Relaxed structures from a DFT study of the L12 Al3Sc(111) / CsCl-type IrAl(110) junction

They can include metastable forms and reference structures, such as a clean host or a free molecule. Learned potentials proposed many of the starting structures, and made any amorphous part.

The stack (132 Al, 60 Ir and 24 Sc atoms), relaxed in r2SCAN under constraints:
216
Lattice="10.1901 0 0 -5.0951 14.557 0 0 0 34" pbc="T T F"
Al 1.701 0 6.5
Sc 6.796 0 6.5
Al 4.248 1.456 6.5
Al 9.344 1.456 6.5
Sc 1.701 2.911 6.5
Al 6.796 2.911 6.5
Al -0.847 4.367 6.5
Al 4.248 4.367 6.5
Al 1.701 5.823 6.5
Sc 6.796 5.823 6.5
Al -0.847 7.278 6.5
Al 4.248 7.278 6.5
Sc 1.701 8.734 6.5
Al 6.796 8.734 6.5
Al -0.847 10.19 6.5
Al 4.248 10.19 6.5
Sc -3.394 11.646 6.5
Al 1.701 11.646 6.5
Al -0.847 13.101 6.5
Al 4.248 13.101 6.5
Sc 3.399 0 8.848
Al 8.494 0 8.848
Al 0.851 1.456 8.848
Al 5.946 1.456 8.848
Al 3.399 2.911 8.848
Sc 8.494 2.911 8.848
Al 0.851 4.367 8.848
Al 5.946 4.367 8.848
Al -1.696 5.823 8.848
Sc 3.399 5.823 8.848
Al 0.851 7.278 8.848
Al 5.946 7.278 8.848
Sc -1.696 8.734 8.848
Al 3.399 8.734 8.848
Al 0.851 10.19 8.848
Al 5.946 10.19 8.848
Al -1.696 11.646 8.848
Sc 3.399 11.646 8.848
Al -4.244 13.101 8.848
Al 0.851 13.101 8.848
Al 7.636 1.402 11.142
Sc 5.044 2.932 11.146
Al 7.642 4.38 11.106
Al 5.091 -0.001 11.233
Al 2.536 1.468 11.235
Al 2.53 4.376 11.244
Sc -0.008 5.797 11.245
Al 5.071 5.84 11.206
Al -2.539 7.286 11.169
Al 2.552 7.273 11.231
Al -0.012 8.73 11.221
Sc 5.084 8.742 11.241
Al -2.558 10.2 11.212
Al 2.54 10.184 11.207
Al 5.088 11.655 11.217
Al -2.545 13.103 11.231
Al 2.556 13.1 11.23
Al 0.001 2.888 11.262
Sc 0.006 11.645 11.264
Sc -5.087 14.55 11.281
Al 6.813 2.913 13.18
Sc 6.88 5.805 13.455
Al 6.747 8.719 13.541
Sc 6.814 0.004 13.606
Al 4.383 1.589 13.617
Al -0.886 4.218 13.61
Al 1.744 5.854 13.589
Al -0.816 7.2 13.556
Sc 1.671 8.76 13.585
Al -0.921 10.165 13.643
Al 4.212 10.19 13.596
Sc -3.416 11.619 13.58
Al 1.685 11.65 13.623
Al -0.837 13.096 13.649
Al -3.363 14.551 13.631
Al 9.316 1.48 13.703
Sc 1.798 2.927 13.681
Al 4.333 4.434 13.653
Al 4.291 7.236 13.688
Al 4.298 13.15 13.665
Sc 7.293 2.858 15.771
Sc 3.442 0.199 15.928
Al -1.452 5.505 15.906
Al 0.847 7.272 15.872
Sc -1.973 8.325 15.88
Al 3.25 8.429 15.937
Sc 3.398 11.665 15.888
Al 8.531 0.109 16.039
Al 1.926 4.745 16.048
Al 6.06 5.546 16.047
Al 5.696 9.999 15.986
Al 0.443 10.154 15.983
Al 0.901 13.061 16.04
Al -0.059 2.911 16.056
Al 4.234 3.054 16.061
Al -4.055 12.944 16.069
Ir 2.263 6.548 18.026
Ir 9.056 1.704 18.085
Ir 5.715 4.079 18.097
Ir 7.405 6.543 18.112
Al -1.912 11.417 18.078
Ir 0.672 11.421 18.133
Al 1.456 1.669 18.19
Ir 3.984 1.684 18.204
Ir 0.608 4.118 18.228
Al 8.26 4.118 18.239
Al -0.265 6.557 18.245
Al 4.819 6.591 18.213
Ir -1.002 9.046 18.178
Ir 4.062 9.038 18.151
Al 6.615 8.97 18.242
Ir 5.706 11.414 18.174
Ir -2.814 13.797 18.185
Ir 2.297 13.795 18.193
Al 4.827 13.826 18.235
Al 6.508 1.634 18.291
Al 3.163 4.12 18.288
Al 1.536 8.994 18.258
Al -0.27 13.832 18.277
Al 3.176 11.405 18.499
Al 3.137 0.484 20.335
Al 8.247 0.494 20.322
Al -0.248 2.9 20.322
Al 4.849 2.917 20.33
Ir 4.014 5.349 20.341
Al 6.555 5.339 20.286
Al 1.468 5.358 20.315
Al -1.918 7.768 20.299
Al 3.173 7.761 20.283
Ir 5.721 7.766 20.344
Ir -2.756 10.198 20.347
Al -0.215 10.213 20.328
Al -3.627 12.611 20.329
Ir 0.592 0.493 20.367
Ir 5.697 0.481 20.394
Ir 2.302 2.913 20.385
Ir 7.395 2.914 20.37
Ir -1.093 5.343 20.37
Ir 0.634 7.766 20.371
Ir 2.317 10.175 20.437
Al 4.893 10.198 20.355
Ir -1.085 12.61 20.365
Al 1.46 12.621 20.361
Ir 4.027 12.641 20.448
Al 1.457 1.705 22.513
Ir 4.008 1.7 22.487
Al 6.553 1.706 22.521
Ir 9.097 1.71 22.481
Ir 0.608 4.132 22.48
Al 3.157 4.128 22.509
Ir 5.703 4.134 22.471
Al 8.252 4.135 22.514
Ir 2.322 6.55 22.474
Al -0.233 6.554 22.51
Al 4.864 6.557 22.508
Ir 7.404 6.558 22.471
Ir -1.082 8.979 22.475
Al 1.463 8.963 22.536
Ir 4.022 8.972 22.483
Al 6.567 8.981 22.502
Al -1.929 11.403 22.513
Ir 0.614 11.403 22.494
Al 3.168 11.407 22.542
Ir 5.724 11.404 22.492
Ir -2.783 13.832 22.482
Al -0.241 13.825 22.52
Ir 2.308 13.84 22.497
Al 4.866 13.849 22.538
Ir 0.614 0.49 24.626
Al 3.162 0.49 24.626
Ir 5.709 0.49 24.626
Al 8.257 0.49 24.626
Al -0.235 2.916 24.626
Ir 2.312 2.916 24.626
Al 4.86 2.916 24.626
Ir 7.407 2.916 24.626
Ir -1.084 5.342 24.626
Al 1.463 5.342 24.626
Ir 4.011 5.342 24.626
Al 6.558 5.342 24.626
Al -1.934 7.768 24.626
Ir 0.614 7.768 24.626
Al 3.162 7.768 24.626
Ir 5.709 7.768 24.626
Ir -2.783 10.194 24.626
Al -0.235 10.194 24.626
Ir 2.312 10.194 24.626
Al 4.86 10.194 24.626
Al -3.632 12.62 24.626
Ir -1.084 12.62 24.626
Al 1.463 12.62 24.626
Ir 4.011 12.62 24.626
Al 1.463 1.703 26.762
Ir 4.011 1.703 26.762
Al 6.558 1.703 26.762
Ir 9.106 1.703 26.762
Ir 0.614 4.129 26.762
Al 3.162 4.129 26.762
Ir 5.709 4.129 26.762
Al 8.257 4.129 26.762
Al -0.235 6.555 26.762
Ir 2.312 6.555 26.762
Al 4.86 6.555 26.762
Ir 7.407 6.555 26.762
Ir -1.084 8.981 26.762
Al 1.463 8.981 26.762
Ir 4.011 8.981 26.762
Al 6.558 8.981 26.762
Al -1.934 11.407 26.762
Ir 0.614 11.407 26.762
Al 3.162 11.407 26.762
Ir 5.709 11.407 26.762
Ir -2.783 13.833 26.762
Al -0.235 13.833 26.762
Ir 2.312 13.833 26.762
Al 4.86 13.833 26.762

The stack (132 Al, 60 Ir and 24 Sc atoms), relaxed in r2SCAN under constraints:
216
Lattice="10.1901 0 0 -5.0951 14.557 0 0 0 34" pbc="T T F"
Al 1.701 0 6.5
Sc 6.796 0 6.5
Al 4.248 1.456 6.5
Al 9.344 1.456 6.5
Sc 1.701 2.911 6.5
Al 6.796 2.911 6.5
Al -0.847 4.367 6.5
Al 4.248 4.367 6.5
Al 1.701 5.823 6.5
Sc 6.796 5.823 6.5
Al -0.847 7.278 6.5
Al 4.248 7.278 6.5
Sc 1.701 8.734 6.5
Al 6.796 8.734 6.5
Al -0.847 10.19 6.5
Al 4.248 10.19 6.5
Sc -3.394 11.646 6.5
Al 1.701 11.646 6.5
Al -0.847 13.101 6.5
Al 4.248 13.101 6.5
Sc 3.399 0 8.848
Al 8.494 0 8.848
Al 0.851 1.456 8.848
Al 5.946 1.456 8.848
Al 3.399 2.911 8.848
Sc 8.494 2.911 8.848
Al 0.851 4.367 8.848
Al 5.946 4.367 8.848
Al -1.696 5.823 8.848
Sc 3.399 5.823 8.848
Al 0.851 7.278 8.848
Al 5.946 7.278 8.848
Sc -1.696 8.734 8.848
Al 3.399 8.734 8.848
Al 0.851 10.19 8.848
Al 5.946 10.19 8.848
Al -1.696 11.646 8.848
Sc 3.399 11.646 8.848
Al -4.244 13.101 8.848
Al 0.851 13.101 8.848
Al 2.584 1.44 11.245
Al 7.699 1.478 11.222
Al 0.04 2.91 11.209
Al 2.545 4.338 11.207
Al 7.651 4.369 11.19
Al 5.075 5.797 11.205
Sc -0.009 5.862 11.185
Al 2.513 7.284 11.2
Al 7.617 7.283 11.213
Sc 5.071 8.696 11.19
Al -0.019 8.754 11.203
Al -2.564 10.209 11.211
Al 2.538 10.191 11.187
Al 5.103 11.643 11.218
Al -2.525 13.101 11.232
Al 2.575 13.106 11.193
Al 0.022 14.553 11.209
Sc 0.033 0 11.269
Sc 5.131 2.896 11.259
Sc 0.018 11.649 11.253
Al -0.84 4.412 13.412
Al 4.23 10.143 13.432
Sc 6.898 0.003 13.505
Al 4.318 1.367 13.628
Sc 1.747 2.892 13.643
Al 6.891 2.878 13.63
Al 4.25 4.305 13.574
Al 1.614 5.817 13.554
Sc 6.728 5.789 13.57
Al -0.924 7.275 13.591
Al 4.12 7.268 13.552
Al 6.678 8.725 13.559
Sc 1.585 8.786 13.573
Al -0.893 10.252 13.604
Sc -3.409 11.636 13.644
Al 1.782 11.718 13.605
Al -0.795 13.153 13.645
Al -3.275 14.538 13.645
Al 9.432 1.455 13.657
Al 4.31 13.112 13.677
Sc 3.287 5.688 15.818
Al 5.624 7.432 15.833
Al 3.83 2.744 15.905
Sc 8.891 3.313 15.914
Al 5.938 4.311 15.909
Sc -1.862 8.828 15.857
Al 0.83 10.556 15.858
Sc 3.645 11.323 15.878
Al -1.701 11.775 15.909
Al 6.582 1.421 16.017
Al 0.435 6.525 15.975
Al 0.82 13.291 15.984
Al 1.509 1.316 16.055
Al 8.019 6.055 16.113
Al 2.664 8.456 16.117
Al -4.208 13.098 16.069
Ir -0.453 4.843 18.113
Ir 4.657 4.839 18.145
Al 5.596 9.721 18.116
Ir -0.379 12.088 18.058
Al 3.82 14.532 18.082
Ir 8.023 2.34 18.189
Ir 2.91 2.378 18.167
Al 5.454 2.42 18.242
Ir 1.416 7.214 18.168
Al 3.964 7.306 18.216
Ir 6.512 7.278 18.154
Ir 3.009 9.744 18.204
Al 2.152 12.147 18.242
Ir 4.696 12.152 18.196
Ir -3.828 14.529 18.164
Al -1.281 14.525 18.164
Ir 1.259 14.548 18.158
Al 0.367 2.417 18.255
Al 2.088 4.773 18.298
Al 7.205 4.778 18.319
Al -1.147 7.314 18.284
Al 0.456 9.602 18.303
Ir -2.047 9.729 18.295
Al -2.959 12.087 18.272
Al 2.119 1.186 20.326
Al 7.211 1.18 20.342
Al 3.826 3.619 20.311
Al 8.914 3.621 20.316
Al 0.46 6.043 20.324
Al 5.553 6.054 20.293
Al -2.933 8.491 20.332
Al 2.183 8.475 20.335
Al -1.232 10.927 20.349
Al 3.865 10.918 20.337
Al -4.661 13.336 20.339
Al 0.433 13.327 20.295
Ir 4.666 1.193 20.373
Ir 9.759 1.189 20.371
Ir 1.263 3.617 20.379
Ir 6.369 3.61 20.393
Ir 3.015 6.044 20.379
Ir -2.087 6.056 20.382
Ir -0.363 8.465 20.419
Ir 4.724 8.487 20.357
Ir -3.799 10.919 20.404
Ir 1.302 10.912 20.368
Ir -2.101 13.335 20.358
Ir 2.983 13.34 20.369
Al 0.431 2.402 22.513
Ir 2.979 2.412 22.48
Al 5.527 2.406 22.518
Ir 8.079 2.409 22.487
Ir -0.402 4.832 22.484
Al 2.147 4.839 22.513
Ir 4.691 4.837 22.483
Al 7.237 4.838 22.512
Al -1.246 7.255 22.527
Ir 1.31 7.26 22.49
Al 3.855 7.265 22.505
Ir 6.395 7.264 22.481
Ir -2.089 9.687 22.491
Al 0.46 9.697 22.525
Ir 3.003 9.693 22.482
Al 5.549 9.692 22.514
Al -2.952 12.116 22.511
Ir -0.404 12.122 22.479
Al 2.144 12.123 22.506
Ir 4.685 12.124 22.496
Ir -3.805 14.54 22.485
Al -1.26 14.543 22.511
Ir 1.284 14.541 22.484
Al 3.832 14.543 22.514
Ir -0.404 1.198 24.625
Al 2.144 1.198 24.625
Ir 4.691 1.198 24.625
Al 7.239 1.198 24.625
Al -1.253 3.625 24.625
Ir 1.294 3.625 24.625
Al 3.842 3.625 24.625
Ir 6.389 3.625 24.625
Ir -2.102 6.051 24.625
Al 0.445 6.051 24.625
Ir 2.993 6.051 24.625
Al 5.54 6.051 24.625
Al -2.952 8.477 24.625
Ir -0.404 8.477 24.625
Al 2.144 8.477 24.625
Ir 4.691 8.477 24.625
Ir -3.801 10.903 24.625
Al -1.253 10.903 24.625
Ir 1.294 10.903 24.625
Al 3.842 10.903 24.625
Al -4.65 13.329 24.625
Ir -2.102 13.329 24.625
Al 0.445 13.329 24.625
Ir 2.993 13.329 24.625
Al 0.445 2.411 26.761
Ir 2.993 2.411 26.761
Al 5.54 2.411 26.761
Ir 8.088 2.411 26.761
Ir -0.404 4.838 26.761
Al 2.144 4.838 26.761
Ir 4.691 4.838 26.761
Al 7.239 4.838 26.761
Al -1.253 7.264 26.761
Ir 1.294 7.264 26.761
Al 3.842 7.264 26.761
Ir 6.389 7.264 26.761
Ir -2.102 9.69 26.761
Al 0.445 9.69 26.761
Ir 2.993 9.69 26.761
Al 5.54 9.69 26.761
Al -2.952 12.116 26.761
Ir -0.404 12.116 26.761
Al 2.144 12.116 26.761
Ir 4.691 12.116 26.761
Ir -3.801 14.542 26.761
Al -1.253 14.542 26.761
Ir 1.294 14.542 26.761
Al 3.842 14.542 26.761

The stack (134 Al, 59 Ir and 25 Sc atoms), relaxed in r2SCAN under constraints:
218
Lattice="10.1901 0 0 -5.0951 14.557 0 0 0 34" pbc="T T F"
Al 1.701 0 6.5
Sc 6.796 0 6.5
Al 4.248 1.456 6.5
Al 9.344 1.456 6.5
Sc 1.701 2.911 6.5
Al 6.796 2.911 6.5
Al -0.847 4.367 6.5
Al 4.248 4.367 6.5
Al 1.701 5.823 6.5
Sc 6.796 5.823 6.5
Al -0.847 7.278 6.5
Al 4.248 7.278 6.5
Sc 1.701 8.734 6.5
Al 6.796 8.734 6.5
Al -0.847 10.19 6.5
Al 4.248 10.19 6.5
Sc -3.394 11.646 6.5
Al 1.701 11.646 6.5
Al -0.847 13.101 6.5
Al 4.248 13.101 6.5
Sc 3.399 0 8.848
Al 8.494 0 8.848
Al 0.851 1.456 8.848
Al 5.946 1.456 8.848
Al 3.399 2.911 8.848
Sc 8.494 2.911 8.848
Al 0.851 4.367 8.848
Al 5.946 4.367 8.848
Al -1.696 5.823 8.848
Sc 3.399 5.823 8.848
Al 0.851 7.278 8.848
Al 5.946 7.278 8.848
Sc -1.696 8.734 8.848
Al 3.399 8.734 8.848
Al 0.851 10.19 8.848
Al 5.946 10.19 8.848
Al -1.696 11.646 8.848
Sc 3.399 11.646 8.848
Al -4.244 13.101 8.848
Al 0.851 13.101 8.848
Sc 0 0.006 11.229
Al 2.556 1.446 11.21
Al 7.637 1.44 11.22
Al 0.007 2.914 11.201
Sc 5.106 2.915 11.229
Al 2.56 4.371 11.205
Al 7.651 4.367 11.206
Sc 0.008 5.826 11.248
Al 5.102 5.826 11.195
Al -2.541 7.283 11.198
Al 2.558 7.285 11.199
Al -0.006 8.736 11.221
Sc 5.102 8.748 11.232
Al -2.547 10.187 11.199
Al 2.547 10.194 11.196
Sc -0.015 11.636 11.249
Al 5.085 11.654 11.203
Al -2.561 13.099 11.2
Al 2.543 13.097 11.226
Al 0.012 14.551 11.214
Sc 6.804 5.826 13.544
Al 4.254 7.261 13.546
Sc -3.434 11.636 13.539
Al 1.704 11.619 13.543
Al -0.937 13.101 13.535
Al 4.291 1.473 13.552
Al 9.36 1.451 13.556
Sc 1.728 2.911 13.551
Al 6.777 2.898 13.584
Al -0.848 4.36 13.556
Al 4.264 4.361 13.568
Al 1.719 5.823 13.571
Al -0.825 7.283 13.608
Sc 1.723 8.752 13.565
Al 6.829 8.751 13.557
Al -0.841 10.245 13.649
Al 4.246 10.244 13.572
Al 4.271 13.134 13.606
Al -3.415 14.541 13.589
Sc 1.701 14.505 13.656
Sc 3.512 0.064 15.838
Sc 8.499 2.872 15.834
Al 5.937 7.347 15.808
Al 3.532 8.722 15.803
Al 0.61 12.753 15.807
Al 0.935 1.543 15.884
Al 0.827 4.419 15.897
Al 5.988 4.377 15.944
Al -1.649 5.785 15.908
Sc 3.411 5.806 15.905
Al 0.82 7.36 15.91
Sc -1.714 8.767 15.892
Sc 3.312 11.703 15.901
Al 6.054 1.402 15.964
Al 3.35 2.905 16.041
Al -2.067 11.817 16.044
Al 8.65 0.044 16.072
Al 0.849 10.052 16.095
Al 5.872 10.108 16.076
Al -4.207 13.508 18.129
Ir -0.046 1.377 18.166
Ir 5.038 1.438 18.232
Ir 1.771 3.82 18.187
Ir 0.03 8.656 18.199
Ir -3.315 11.071 18.207
Ir 1.776 11.124 18.209
Ir -1.666 13.48 18.22
Al 2.512 1.366 18.276
Al 7.618 1.377 18.278
Ir 6.865 3.823 18.258
Al -0.788 3.908 18.318
Al 4.324 3.927 18.31
Al 0.879 6.224 18.316
Al 5.925 6.244 18.333
Ir -1.728 6.35 18.324
Al -0.762 11.056 18.289
Ir 3.463 13.465 18.283
Al 0.903 13.596 18.328
Ir 3.43 6.339 18.426
Al 2.588 8.685 18.36
Al 4.372 10.997 18.392
Al -2.717 8.665 18.451
Al 0.872 2.609 20.328
Ir 1.718 0.171 20.399
Al 4.266 0.187 20.366
Ir 6.82 0.201 20.445
Al 9.375 0.178 20.363
Ir 3.412 2.616 20.42
Al 5.962 2.63 20.365
Ir 8.525 2.606 20.432
Ir 0.022 5.049 20.445
Al 2.561 5.035 20.392
Al 7.661 5.044 20.392
Al -0.815 7.489 20.414
Al 4.324 7.569 20.353
Al 0.875 9.895 20.377
Al 5.95 9.867 20.365
Al -2.51 12.313 20.375
Ir 0.038 12.317 20.436
Al 2.578 12.325 20.411
Ir 5.153 12.314 20.439
Ir 5.119 5.053 20.48
Ir 1.71 7.484 20.482
Ir 6.815 7.47 20.517
Ir -1.661 9.901 20.455
Ir 3.412 9.92 20.467
Ir 0.033 1.399 22.532
Ir 5.119 1.405 22.541
Ir 1.718 3.827 22.54
Ir 6.819 3.825 22.549
Ir -3.364 11.11 22.548
Ir -1.674 13.541 22.538
Ir 3.43 13.542 22.544
Al 2.572 1.405 22.552
Al 7.673 1.41 22.573
Al -0.824 3.822 22.57
Al 4.263 3.826 22.572
Ir -1.66 6.244 22.572
Al 0.879 6.26 22.585
Ir 3.424 6.261 22.554
Al 5.969 6.255 22.6
Al -2.518 8.685 22.59
Ir 0.021 8.693 22.563
Al 2.569 8.688 22.585
Ir 5.115 8.694 22.568
Al -0.82 11.118 22.577
Ir 1.719 11.12 22.568
Al 4.276 11.119 22.577
Al -4.214 13.535 22.569
Al 0.874 13.538 22.573
Ir 1.725 0.194 24.688
Al 4.272 0.194 24.688
Ir 6.82 0.194 24.688
Al 9.367 0.194 24.688
Al 0.875 2.62 24.688
Ir 3.423 2.62 24.688
Al 5.97 2.62 24.688
Ir 8.518 2.62 24.688
Ir 0.026 5.046 24.688
Al 2.574 5.046 24.688
Ir 5.121 5.046 24.688
Al 7.669 5.046 24.688
Al -0.823 7.472 24.688
Ir 1.725 7.472 24.688
Al 4.272 7.472 24.688
Ir 6.82 7.472 24.688
Ir -1.672 9.899 24.688
Al 0.875 9.899 24.688
Ir 3.423 9.899 24.688
Al 5.97 9.899 24.688
Al -2.521 12.325 24.688
Ir 0.026 12.325 24.688
Al 2.574 12.325 24.688
Ir 5.121 12.325 24.688
Ir 0.026 1.407 26.825
Al 2.574 1.407 26.825
Ir 5.121 1.407 26.825
Al 7.669 1.407 26.825
Al -0.823 3.833 26.825
Ir 1.725 3.833 26.825
Al 4.272 3.833 26.825
Ir 6.82 3.833 26.825
Ir -1.672 6.259 26.825
Al 0.875 6.259 26.825
Ir 3.423 6.259 26.825
Al 5.97 6.259 26.825
Al -2.521 8.685 26.825
Ir 0.026 8.685 26.825
Al 2.574 8.685 26.825
Ir 5.121 8.685 26.825
Ir -3.37 11.112 26.825
Al -0.823 11.112 26.825
Ir 1.725 11.112 26.825
Al 4.272 11.112 26.825
Al -4.22 13.538 26.825
Ir -1.672 13.538 26.825
Al 0.875 13.538 26.825
Ir 3.423 13.538 26.825

One of the parted halves (75 Al and 25 Sc atoms), relaxed in r2SCAN with the first 40 atoms held:
100
Lattice="10.1901 0 0 -5.0951 14.557 0 0 0 34" pbc="T T F"
Al 1.701 0 6.5
Sc 6.796 0 6.5
Al 4.248 1.456 6.5
Al 9.344 1.456 6.5
Sc 1.701 2.911 6.5
Al 6.796 2.911 6.5
Al -0.847 4.367 6.5
Al 4.248 4.367 6.5
Al 1.701 5.823 6.5
Sc 6.796 5.823 6.5
Al -0.847 7.278 6.5
Al 4.248 7.278 6.5
Sc 1.701 8.734 6.5
Al 6.796 8.734 6.5
Al -0.847 10.19 6.5
Al 4.248 10.19 6.5
Sc -3.394 11.646 6.5
Al 1.701 11.646 6.5
Al -0.847 13.101 6.5
Al 4.248 13.101 6.5
Sc 3.399 0 8.848
Al 8.494 0 8.848
Al 0.851 1.456 8.848
Al 5.946 1.456 8.848
Al 3.399 2.911 8.848
Sc 8.494 2.911 8.848
Al 0.851 4.367 8.848
Al 5.946 4.367 8.848
Al -1.696 5.823 8.848
Sc 3.399 5.823 8.848
Al 0.851 7.278 8.848
Al 5.946 7.278 8.848
Sc -1.696 8.734 8.848
Al 3.399 8.734 8.848
Al 0.851 10.19 8.848
Al 5.946 10.19 8.848
Al -1.696 11.646 8.848
Sc 3.399 11.646 8.848
Al -4.244 13.101 8.848
Al 0.851 13.101 8.848
Sc 0.001 0 11.218
Al 5.091 0 11.212
Al 2.551 1.452 11.212
Al 7.646 1.459 11.212
Al -0.004 2.911 11.212
Sc 5.096 2.911 11.218
Al 2.551 4.371 11.212
Al 7.646 4.364 11.212
Sc 0.001 5.823 11.219
Al 5.091 5.823 11.212
Al -2.544 7.282 11.212
Al 2.551 7.275 11.212
Al -0.004 8.734 11.212
Sc 5.096 8.734 11.218
Al -2.544 10.186 11.212
Al 2.551 10.194 11.212
Sc 0.001 11.646 11.219
Al 5.091 11.646 11.212
Al -2.544 13.105 11.212
Al 2.551 13.098 11.212
Al 1.666 0 13.6
Sc 6.793 0.001 13.553
Al 9.357 1.43 13.599
Al 4.262 1.481 13.599
Sc 1.698 2.912 13.553
Al 6.762 2.912 13.6
Al 4.262 4.341 13.599
Al -0.833 4.392 13.599
Al 1.666 5.823 13.6
Sc 6.793 5.824 13.552
Al -0.833 7.252 13.599
Al 4.262 7.303 13.599
Sc 1.698 8.735 13.553
Al 6.761 8.735 13.6
Al -0.833 10.215 13.599
Al 4.262 10.164 13.598
Sc -3.397 11.647 13.552
Al 1.666 11.646 13.6
Al -0.833 13.075 13.599
Al 4.262 13.126 13.599
Sc 3.395 0 15.881
Sc 8.49 2.911 15.881
Sc 3.395 5.823 15.881
Sc -1.701 8.734 15.881
Sc 3.395 11.645 15.881
Al 8.535 0 16.026
Al 0.829 1.423 16.029
Al 5.925 1.49 16.028
Al 3.44 2.911 16.027
Al 5.925 4.335 16.029
Al 0.829 4.401 16.029
Al -1.655 5.823 16.027
Al 0.829 7.246 16.029
Al 5.924 7.312 16.028
Al 3.439 8.734 16.026
Al 0.829 10.223 16.029
Al 5.924 10.157 16.029
Al -1.656 11.645 16.027
Al -4.266 13.135 16.028
Al 0.829 13.068 16.029

One of the parted halves (60 Al and 60 Ir atoms), relaxed in r2SCAN with the first 48 atoms held:
120
Lattice="10.1901 0 0 -5.0951 14.557 0 0 0 34" pbc="T T F"
Ir 1.725 0.194 24.688
Al 4.272 0.194 24.688
Ir 6.82 0.194 24.688
Al 9.367 0.194 24.688
Al 0.875 2.62 24.688
Ir 3.423 2.62 24.688
Al 5.97 2.62 24.688
Ir 8.518 2.62 24.688
Ir 0.026 5.046 24.688
Al 2.574 5.046 24.688
Ir 5.121 5.046 24.688
Al 7.669 5.046 24.688
Al -0.823 7.472 24.688
Ir 1.725 7.472 24.688
Al 4.272 7.472 24.688
Ir 6.82 7.472 24.688
Ir -1.672 9.899 24.688
Al 0.875 9.899 24.688
Ir 3.423 9.899 24.688
Al 5.97 9.899 24.688
Al -2.521 12.325 24.688
Ir 0.026 12.325 24.688
Al 2.574 12.325 24.688
Ir 5.121 12.325 24.688
Ir 0.026 1.407 26.825
Al 2.574 1.407 26.825
Ir 5.121 1.407 26.825
Al 7.669 1.407 26.825
Al -0.823 3.833 26.825
Ir 1.725 3.833 26.825
Al 4.272 3.833 26.825
Ir 6.82 3.833 26.825
Ir -1.672 6.259 26.825
Al 0.875 6.259 26.825
Ir 3.423 6.259 26.825
Al 5.97 6.259 26.825
Al -2.521 8.685 26.825
Ir 0.026 8.685 26.825
Al 2.574 8.685 26.825
Ir 5.121 8.685 26.825
Ir -3.37 11.112 26.825
Al -0.823 11.112 26.825
Ir 1.725 11.112 26.825
Al 4.272 11.112 26.825
Al -4.22 13.538 26.825
Ir -1.672 13.538 26.825
Al 0.875 13.538 26.825
Ir 3.423 13.538 26.825
Al 2.575 1.406 18.137
Al 7.671 1.405 18.137
Al -0.821 3.833 18.136
Al 4.274 3.833 18.137
Al 0.878 6.258 18.138
Al 5.973 6.258 18.137
Al -2.521 8.685 18.137
Al 2.574 8.685 18.136
Al -0.824 11.11 18.137
Al 4.271 11.11 18.136
Al -4.221 13.537 18.137
Al 0.874 13.537 18.136
Ir 0.028 1.407 18.39
Ir 5.123 1.407 18.39
Ir 1.726 3.832 18.39
Ir 6.821 3.831 18.39
Ir -1.67 6.259 18.39
Ir 3.425 6.259 18.39
Ir 0.027 8.684 18.39
Ir 5.122 8.684 18.389
Ir -3.371 11.11 18.39
Ir 1.724 11.11 18.388
Ir -1.673 13.536 18.39
Ir 3.422 13.536 18.389
Al 4.272 0.193 20.387
Al 9.367 0.192 20.387
Al 0.876 2.619 20.388
Al 5.971 2.619 20.388
Al 2.575 5.046 20.388
Al 7.671 5.045 20.388
Al -0.822 7.472 20.389
Al 4.273 7.472 20.388
Al 0.876 9.898 20.388
Al 5.97 9.897 20.388
Al -2.522 12.324 20.388
Al 2.573 12.324 20.387
Ir 1.724 0.193 20.479
Ir 6.819 0.193 20.478
Ir 3.424 2.62 20.479
Ir 8.519 2.619 20.479
Ir 0.028 5.046 20.479
Ir 5.123 5.046 20.479
Ir 1.726 7.472 20.479
Ir 6.821 7.472 20.479
Ir -1.672 9.898 20.479
Ir 3.423 9.898 20.478
Ir 0.025 12.324 20.478
Ir 5.12 12.323 20.478
Ir 0.026 1.406 22.568
Al 2.574 1.407 22.557
Ir 5.121 1.407 22.568
Al 7.669 1.406 22.557
Al -0.822 3.833 22.557
Ir 1.725 3.833 22.568
Al 4.273 3.833 22.557
Ir 6.82 3.833 22.568
Ir -1.671 6.259 22.568
Al 0.876 6.259 22.557
Ir 3.424 6.259 22.568
Al 5.971 6.259 22.557
Al -2.521 8.685 22.557
Ir 0.027 8.685 22.568
Al 2.574 8.686 22.557
Ir 5.122 8.685 22.568
Ir -3.371 11.111 22.568
Al -0.823 11.111 22.557
Ir 1.724 11.111 22.567
Al 4.272 11.111 22.557
Al -4.22 13.537 22.557
Ir -1.673 13.538 22.568
Al 0.875 13.537 22.557
Ir 3.423 13.537 22.568
